Relaxed structures from a DFT study of Al(CH3)Cl adsorbed on Rh(111)

They can include metastable forms and reference structures, such as a clean host or a free molecule. Learned potentials proposed many of the starting structures, and made any amorphous part.

A slab (AlCClH3Rh64), relaxed in rev-vdW-DF2 with the first 32 atoms held:
70
Lattice="10.7803 0 0 -5.3901 9.336 0 0 0 25" pbc="T T F"
Rh 0 1.556 6
Rh 2.695 1.556 6
Rh 5.39 1.556 6
Rh 8.085 1.556 6
Rh -1.347 3.89 6
Rh 1.347 3.89 6
Rh 4.043 3.89 6
Rh 6.738 3.89 6
Rh -2.695 6.224 6
Rh 0 6.224 6
Rh 2.695 6.224 6
Rh 5.39 6.224 6
Rh -4.043 8.558 6
Rh -1.348 8.558 6
Rh 1.348 8.558 6
Rh 4.043 8.558 6
Rh 1.347 0.778 8.2
Rh 4.043 0.778 8.2
Rh 6.738 0.778 8.2
Rh 9.433 0.778 8.2
Rh 0 3.112 8.2
Rh 2.695 3.112 8.2
Rh 5.39 3.112 8.2
Rh 8.085 3.112 8.2
Rh -1.347 5.446 8.2
Rh 1.347 5.446 8.2
Rh 4.043 5.446 8.2
Rh 6.738 5.446 8.2
Rh -2.695 7.78 8.2
Rh 0 7.78 8.2
Rh 2.695 7.78 8.2
Rh 5.39 7.78 8.2
Rh 2.69 0.01 10.353
Rh 5.384 0.003 10.371
Rh 8.08 0.011 10.353
Rh 10.775 0.004 10.396
Rh -1.344 2.327 10.386
Rh 1.333 2.326 10.388
Rh 4.032 2.336 10.369
Rh 6.737 2.337 10.368
Rh -0.005 4.668 10.362
Rh 2.688 4.671 10.367
Rh 5.385 4.678 10.369
Rh 8.082 4.67 10.367
Rh -1.355 7.007 10.364
Rh 1.344 7.007 10.365
Rh 4.043 7.005 10.36
Rh 6.727 7.005 10.359
Rh 2.707 1.559 12.531
Rh 5.38 1.562 12.532
Rh 8.053 1.561 12.531
Rh -1.365 3.911 12.527
Rh 1.348 3.908 12.524
Rh 4.038 3.897 12.532
Rh 6.725 3.901 12.533
Rh -2.704 6.228 12.533
Rh -0.008 6.229 12.527
Rh 2.684 6.229 12.536
Rh 5.382 6.229 12.545
Rh -1.354 8.562 12.534
Rh 1.338 8.559 12.532
Rh -0.009 1.577 12.633
Rh -4.006 8.541 12.554
Rh 3.992 8.546 12.552
Al 5.384 8.73 14.598
Cl -0.03 1.64 15.071
H 5.387 6.664 16.115
C 5.386 7.749 16.291
H -4.503 8.013 16.88
H 4.494 8.009 16.88

A slab (AlCClH3Rh64), relaxed in rev-vdW-DF2 with the first 32 atoms held:
70
Lattice="10.7803 0 0 -5.3901 9.336 0 0 0 25" pbc="T T F"
Rh 0 1.556 6
Rh 2.695 1.556 6
Rh 5.39 1.556 6
Rh 8.085 1.556 6
Rh -1.347 3.89 6
Rh 1.347 3.89 6
Rh 4.043 3.89 6
Rh 6.738 3.89 6
Rh -2.695 6.224 6
Rh 0 6.224 6
Rh 2.695 6.224 6
Rh 5.39 6.224 6
Rh -4.043 8.558 6
Rh -1.348 8.558 6
Rh 1.348 8.558 6
Rh 4.043 8.558 6
Rh 1.347 0.778 8.2
Rh 4.043 0.778 8.2
Rh 6.738 0.778 8.2
Rh 9.433 0.778 8.2
Rh 0 3.112 8.2
Rh 2.695 3.112 8.2
Rh 5.39 3.112 8.2
Rh 8.085 3.112 8.2
Rh -1.347 5.446 8.2
Rh 1.347 5.446 8.2
Rh 4.043 5.446 8.2
Rh 6.738 5.446 8.2
Rh -2.695 7.78 8.2
Rh 0 7.78 8.2
Rh 2.695 7.78 8.2
Rh 5.39 7.78 8.2
Rh 4.039 2.333 10.347
Rh 1.339 7.009 10.347
Rh 2.689 0.002 10.369
Rh 5.387 0.005 10.369
Rh 1.346 2.344 10.37
Rh 6.729 2.345 10.366
Rh 9.428 2.338 10.362
Rh 0.002 4.672 10.368
Rh 2.699 4.677 10.376
Rh 5.383 4.687 10.391
Rh 8.074 4.675 10.364
Rh -1.356 7.006 10.37
Rh 4.046 6.995 10.392
Rh 6.72 6.998 10.383
Rh 2.696 9.332 10.366
Rh 5.384 9.333 10.365
Rh -0.007 1.567 12.528
Rh 2.694 1.566 12.532
Rh 5.383 1.56 12.53
Rh 8.079 1.563 12.526
Rh -1.348 3.893 12.529
Rh 1.336 3.895 12.55
Rh 4.047 3.857 12.546
Rh 6.747 3.884 12.538
Rh -2.682 6.224 12.525
Rh -0.005 6.232 12.528
Rh -4.043 8.581 12.52
Rh -1.352 8.567 12.533
Rh 1.338 8.568 12.53
Rh 4.028 8.585 12.538
Rh 2.65 6.26 12.557
Rh 5.416 6.246 12.751
Al 3.858 5.351 14.479
H -4.114 7.181 14.788
C 5.785 6.524 14.879
H 6.122 5.64 15.447
H 5.065 7.105 15.486
Cl 3.26 4.943 16.46

A slab (AlCClH3Rh64), relaxed in rev-vdW-DF2 with the first 32 atoms held:
70
Lattice="10.7803 0 0 -5.3901 9.336 0 0 0 25" pbc="T T F"
Rh 0 1.556 6
Rh 2.695 1.556 6
Rh 5.39 1.556 6
Rh 8.085 1.556 6
Rh -1.347 3.89 6
Rh 1.347 3.89 6
Rh 4.043 3.89 6
Rh 6.738 3.89 6
Rh -2.695 6.224 6
Rh 0 6.224 6
Rh 2.695 6.224 6
Rh 5.39 6.224 6
Rh -4.043 8.558 6
Rh -1.348 8.558 6
Rh 1.348 8.558 6
Rh 4.043 8.558 6
Rh 1.347 0.778 8.2
Rh 4.043 0.778 8.2
Rh 6.738 0.778 8.2
Rh 9.433 0.778 8.2
Rh 0 3.112 8.2
Rh 2.695 3.112 8.2
Rh 5.39 3.112 8.2
Rh 8.085 3.112 8.2
Rh -1.347 5.446 8.2
Rh 1.347 5.446 8.2
Rh 4.043 5.446 8.2
Rh 6.738 5.446 8.2
Rh -2.695 7.78 8.2
Rh 0 7.78 8.2
Rh 2.695 7.78 8.2
Rh 5.39 7.78 8.2
Rh 8.077 0.011 10.349
Rh -0.005 0.01 10.399
Rh 2.691 0.022 10.368
Rh 5.384 0.004 10.366
Rh -1.34 2.321 10.383
Rh 1.342 2.331 10.364
Rh 4.031 2.332 10.377
Rh 6.735 2.336 10.37
Rh -2.692 4.667 10.361
Rh 0.005 4.664 10.376
Rh 2.682 4.668 10.377
Rh 5.382 4.675 10.366
Rh -1.355 7.007 10.363
Rh 1.343 7.006 10.363
Rh 4.041 7.005 10.36
Rh 6.728 7.004 10.354
Rh 5.392 1.558 12.533
Rh 8.057 1.561 12.535
Rh -1.383 3.901 12.526
Rh 4.069 3.911 12.519
Rh 6.731 3.9 12.53
Rh -2.702 6.221 12.529
Rh -0.013 6.239 12.525
Rh 2.683 6.232 12.533
Rh 5.383 6.23 12.543
Rh -3.988 8.515 12.546
Rh 3.961 8.535 12.537
Rh -1.343 8.556 12.534
Rh 1.331 8.561 12.53
Rh 2.713 1.547 12.583
Rh 1.332 3.923 12.565
Rh -0.025 1.56 12.66
Cl 1.439 2.454 14.48
Al 5.339 8.944 14.46
C 5.362 8.952 16.414
H 10.006 0.324 16.802
H 5.126 7.949 16.799
H -4.427 9.246 16.789

A slab (AlCClH3Rh64), relaxed in rev-vdW-DF2 with the first 32 atoms held:
70
Lattice="10.7803 0 0 -5.3901 9.336 0 0 0 25" pbc="T T F"
Rh 0 1.556 6
Rh 2.695 1.556 6
Rh 5.39 1.556 6
Rh 8.085 1.556 6
Rh -1.347 3.89 6
Rh 1.347 3.89 6
Rh 4.043 3.89 6
Rh 6.738 3.89 6
Rh -2.695 6.224 6
Rh 0 6.224 6
Rh 2.695 6.224 6
Rh 5.39 6.224 6
Rh -4.043 8.558 6
Rh -1.348 8.558 6
Rh 1.348 8.558 6
Rh 4.043 8.558 6
Rh 1.347 0.778 8.2
Rh 4.043 0.778 8.2
Rh 6.738 0.778 8.2
Rh 9.433 0.778 8.2
Rh 0 3.112 8.2
Rh 2.695 3.112 8.2
Rh 5.39 3.112 8.2
Rh 8.085 3.112 8.2
Rh -1.347 5.446 8.2
Rh 1.347 5.446 8.2
Rh 4.043 5.446 8.2
Rh 6.738 5.446 8.2
Rh -2.695 7.78 8.2
Rh 0 7.78 8.2
Rh 2.695 7.78 8.2
Rh 5.39 7.78 8.2
Rh -0.001 0.004 10.363
Rh 2.696 0.002 10.363
Rh 5.38 0 10.355
Rh 8.08 0.003 10.361
Rh 1.347 2.341 10.36
Rh 4.038 2.338 10.386
Rh 9.427 2.34 10.368
Rh 6.731 2.36 10.388
Rh -0.004 4.669 10.372
Rh 2.687 4.665 10.356
Rh 5.388 4.666 10.368
Rh 8.076 4.672 10.371
Rh -1.365 7.001 10.399
Rh 1.345 7.004 10.365
Rh 4.056 6.992 10.389
Rh 6.733 7.002 10.37
Rh 8.086 1.549 12.533
Rh -0.01 1.558 12.532
Rh -1.324 3.872 12.532
Rh 1.334 3.9 12.537
Rh 0.009 6.232 12.534
Rh 2.677 6.229 12.533
Rh -4.055 8.595 12.532
Rh -1.347 8.564 12.537
Rh 1.341 8.557 12.532
Rh 4.027 8.573 12.527
Rh 2.644 1.537 12.563
Rh 5.429 1.52 12.558
Rh 4.007 3.922 12.558
Rh 6.74 3.855 12.573
Rh -2.658 6.249 12.566
Rh 5.34 6.254 12.574
Al 4.038 2.308 14.445
Cl 6.741 5.485 14.407
C 4.077 2.354 16.399
H 4.836 3.07 16.747
H 4.324 1.36 16.801
H 3.098 2.66 16.796
